Relaxed structures: IrGeSe

One point defect at a time was put into IrGeSe: Se vacancy; Ge-on-Ir antisite. The perfect cell has 36 atoms. Its lattice was held, and the atoms relaxed.

A neutral Se vacancy in IrGeSe (P-1), 36-atom cell, relaxed in r2SCAN:
35
Lattice="-6.1572 6.1484 0.0016 -2.4808 -6.1484 5.7463 3.6764 6.1484 5.7447" pbc="T T T"
Se -4.379 5.403 0.766
Ir -2.115 -0.017 1.673
Ge 0.16 0.879 1.879
Se -3.008 2.348 2.117
Se -5.641 3.807 3.632
Ge -2.628 -0.886 3.869
Ge -2.628 5.291 3.87
Ir -0.346 0.015 4.074
Ir -0.39 6.241 4.091
Ir -3.371 9.207 4.448
Ir -3.366 3.102 4.532
Ir -3.366 -3.046 4.582
Ge -1.122 8.398 4.732
Ge -1.208 2.071 4.824
Ge -7.263 2.19 4.776
Se -4.264 0.719 4.985
Se -4.258 6.886 4.968
Se -0.69 5.425 6.492
Se -0.708 -0.746 6.565
Ge 2.237 3.945 6.631
Ge -3.855 3.971 6.738
Ge -3.776 -2.214 6.855
Ir -1.57 3.062 6.937
Ir -1.593 9.202 6.947
Ir -1.505 -3.118 6.976
Ir -4.596 -0.018 7.417
Ir -4.601 6.149 7.409
Ge -2.334 0.881 7.632
Ge -2.333 7.024 7.619
Se -5.467 2.347 7.835
Se 0.68 2.358 7.864
Se -1.94 3.815 9.378
Ge -5.158 5.261 9.582
Ir -2.857 6.158 9.821
Se -0.584 0.744 10.737

A neutral Se vacancy in IrGeSe (P-1), 36-atom cell, relaxed in PBEsol:
35
Lattice="-6.1124 6.1207 0.0285 -2.4876 -6.1205 5.7235 3.6247 6.1209 5.6956" pbc="T T T"
Se -4.349 5.372 0.761
Ir -2.122 -0.004 1.681
Ge 0.159 0.881 1.86
Se -3.002 2.329 2.134
Se -5.615 3.792 3.615
Ge -2.635 -0.887 3.87
Ge -2.635 5.258 3.866
Ir -0.35 -0.002 4.045
Ir -0.393 6.196 4.06
Ir -3.388 9.155 4.442
Ir -3.374 3.074 4.526
Ir -3.374 -3.045 4.581
Ge -1.128 8.349 4.692
Ge -1.189 2.071 4.785
Ge -7.219 2.173 4.778
Se -4.256 0.724 4.992
Se -4.251 6.86 4.976
Se -0.711 5.395 6.439
Se -0.729 -0.747 6.509
Ge 2.178 3.937 6.589
Ge -3.862 3.961 6.723
Ge -3.784 -2.198 6.848
Ir -1.513 -3.089 6.944
Ir -1.576 3.064 6.898
Ir -1.605 9.174 6.899
Ir -4.609 -0.005 7.399
Ir -4.613 6.136 7.393
Ge -2.34 0.885 7.587
Ge -2.338 6.996 7.574
Se -5.454 2.329 7.826
Se 0.641 2.342 7.837
Se -1.961 3.805 9.315
Ge -5.175 5.233 9.556
Ir -2.865 6.117 9.77
Se -0.63 0.749 10.696

A neutral Ge-on-Ir antisite in IrGeSe (P-1), 36-atom cell, relaxed in r2SCAN:
36
Lattice="-6.1572 6.1484 0.0016 -2.4808 -6.1484 5.7463 3.6764 6.1484 5.7447" pbc="T T T"
Se -4.387 5.42 0.764
Ir -2.204 -0.011 1.555
Ge 0.09 0.842 1.752
Se -3.009 2.335 2.088
Se -5.594 3.721 3.625
Se 0.538 3.811 3.646
Ge -2.656 -0.863 3.769
Ge -2.637 5.276 3.885
Ge -0.296 0.108 4.025
Ir -0.368 6.168 4.066
Ir -3.355 -3.033 4.522
Ir -3.374 3.085 4.56
Ir -3.341 9.235 4.56
Ge -7.254 2.2 4.75
Ge -1.088 2.324 4.767
Ge -1.083 8.35 4.751
Se -4.23 0.716 4.989
Se -4.132 6.878 5.095
Se -0.775 5.411 6.49
Ge -3.859 -2.198 6.737
Se -0.674 -0.765 6.65
Ge 2.279 3.957 6.738
Ge -3.887 3.926 6.778
Ir -1.598 -3.1 6.959
Ir -1.607 3.054 6.971
Ir -1.601 9.201 6.956
Ir -4.61 -0.028 7.422
Ir -4.602 6.114 7.479
Ge -2.323 0.852 7.621
Ge -2.341 7.017 7.61
Se -5.502 2.323 7.876
Se 0.668 2.343 7.862
Se -1.952 3.815 9.394
Ge -5.115 5.272 9.649
Ir -2.835 6.167 9.829
Se -0.596 0.749 10.676

A neutral Ge-on-Ir antisite in IrGeSe (P-1), 36-atom cell, relaxed in PBEsol:
36
Lattice="-6.1124 6.1207 0.0285 -2.4876 -6.1205 5.7235 3.6247 6.1209 5.6956" pbc="T T T"
Se -4.353 5.387 0.759
Ir -2.206 0.003 1.574
Ge 0.091 0.85 1.721
Se -2.997 2.321 2.113
Se -5.568 3.704 3.607
Se 0.523 3.804 3.603
Ge -2.675 -0.865 3.772
Ge -2.643 5.245 3.884
Ge -0.299 0.079 3.987
Ir -0.368 6.128 4.036
Ir -3.367 -3.032 4.522
Ir -3.381 3.058 4.558
Ir -3.35 9.184 4.556
Ge -7.215 2.182 4.744
Ge -1.09 2.298 4.728
Ge -1.086 8.304 4.72
Se -4.227 0.723 5.002
Se -4.119 6.857 5.105
Se -0.793 5.378 6.435
Se -0.697 -0.767 6.592
Ge -3.87 -2.181 6.726
Ge 2.224 3.944 6.703
Ge -3.898 3.916 6.765
Ir -1.603 -3.072 6.918
Ir -1.611 3.052 6.927
Ir -1.605 9.173 6.913
Ir -4.621 -0.014 7.407
Ir -4.614 6.101 7.465
Ge -2.33 0.857 7.577
Ge -2.347 6.993 7.564
Se 0.626 2.325 7.833
Se -5.498 2.308 7.874
Se -1.978 3.806 9.327
Ge -5.129 5.244 9.627
Ir -2.841 6.128 9.777
Se -0.638 0.757 10.639
